Relaxed structures from a DFT study of the aqueous cleavage of the Si-O bond of Si(OH)3-OSiF3 (a cluster model of SiO2) by HF; 3 further explicit waters

They can include metastable forms and fragments. Learned potentials proposed many of the starting structures.

The reactants' complex (4 F, 10 H, 7 O and 2 Si atoms, singlet), relaxed in B3LYP-D4 in a continuum of water:
23
pbc="F F F"
O -1.025 -0.161 -1.348
Si 0.582 -0.131 -1.612
O 1.25 1.273 -1.153
O 1.013 -0.489 -3.139
O 1.199 -1.394 -0.758
Si 1.872 -2.204 0.41
F 1.063 -3.516 0.766
F 3.338 -2.668 0.027
F 2.006 -1.359 1.747
F 0.05 2.38 0.923
O -0.236 0.594 2.427
O -2.158 2.112 -0.632
O -1.439 -1.31 1.152
H -1.501 0.707 -1.17
H 0.869 1.74 -0.366
H 0.757 0.108 -3.858
H -0.734 -0.157 1.949
H 0.637 0.235 2.665
H -0.083 1.481 1.69
H -2.21 2.801 -1.311
H -1.43 2.391 -0.032
H -2.367 -1.433 1.405
H -1.454 -1.001 0.217

The products' complex (4 F, 10 H, 7 O and 2 Si atoms, singlet), relaxed in B3LYP-D4 in a continuum of water:
23
pbc="F F F"
O 0.113 -0.45 2.79
Si 1.344 0.065 1.855
O 1.284 1.635 1.459
O 1.522 -0.917 0.58
O -1.791 -0.987 0.833
Si -1.48 -2.248 -0.076
F -0.605 -3.312 0.712
F -2.795 -3.031 -0.515
F -0.734 -1.903 -1.435
F 2.617 -0.071 2.831
O 1.756 0.06 -1.937
O 0.222 2.109 -0.963
O -2.215 1.316 -0.087
H -0.705 -0.664 2.294
H 0.89 1.902 0.587
H 1.666 -0.562 -0.333
H -1.994 -0.043 0.441
H 2.643 0.296 -2.253
H 1.397 -0.546 -2.606
H 0.35 2.962 -1.404
H 0.739 1.444 -1.479
H -2.859 1.307 -0.813
H -1.365 1.638 -0.484

An intermediate (4 F, 10 H, 7 O and 2 Si atoms, singlet), relaxed in B3LYP-D4 in a continuum of water:
23
pbc="F F F"
O -0.542 1.909 0.934
Si -0.809 0.359 1.536
O -2.356 -0.201 1.849
O 0.51 -0.668 1.752
O -0.942 -0.205 -0.13
Si -1.692 -1.318 -0.929
F -1.031 -1.557 -2.361
F -1.701 -2.751 -0.229
F -3.222 -0.997 -1.242
F -0.645 0.941 3.157
O 1.803 0.084 -2.146
O 1.821 -1.638 -0.341
O 0.724 2.209 -1.397
H -0.359 2.574 1.614
H -2.651 -0.055 2.759
H 0.932 -0.612 2.621
H 1.259 -0.271 -2.872
H 1.817 -0.639 -1.37
H 1.342 0.977 -1.808
H 2.722 -1.883 -0.08
H 1.375 -1.287 0.481
H 0.259 2.119 -0.519
H 1.385 2.909 -1.28

An intermediate (4 F, 10 H, 7 O and 2 Si atoms, singlet), relaxed in B3LYP-D4 in a continuum of water:
23
pbc="F F F"
O 0.255 -0.714 -1.433
Si 1.228 0.194 -0.424
O 2.734 -0.303 0.043
O 0.578 -0.746 1.014
O 0.496 1.543 0.268
Si 0.029 2.987 -0.165
F 1.223 4.023 -0.308
F -0.759 3.012 -1.543
F -0.955 3.594 0.922
F 1.829 1.137 -1.715
O 1.005 -3.329 0.967
O -2.479 -0.144 -1.032
O -1.885 -0.193 1.615
H 0.393 -0.535 -2.376
H 3.45 0 -0.534
H -0.384 -0.563 1.288
H -2.634 0.744 -1.39
H 0.993 -3.739 1.847
H 0.725 -1.743 1.012
H -1.549 -0.355 -1.272
H 0.32 -3.801 0.465
H -2.359 -0.917 2.053
H -2.256 -0.15 0.695
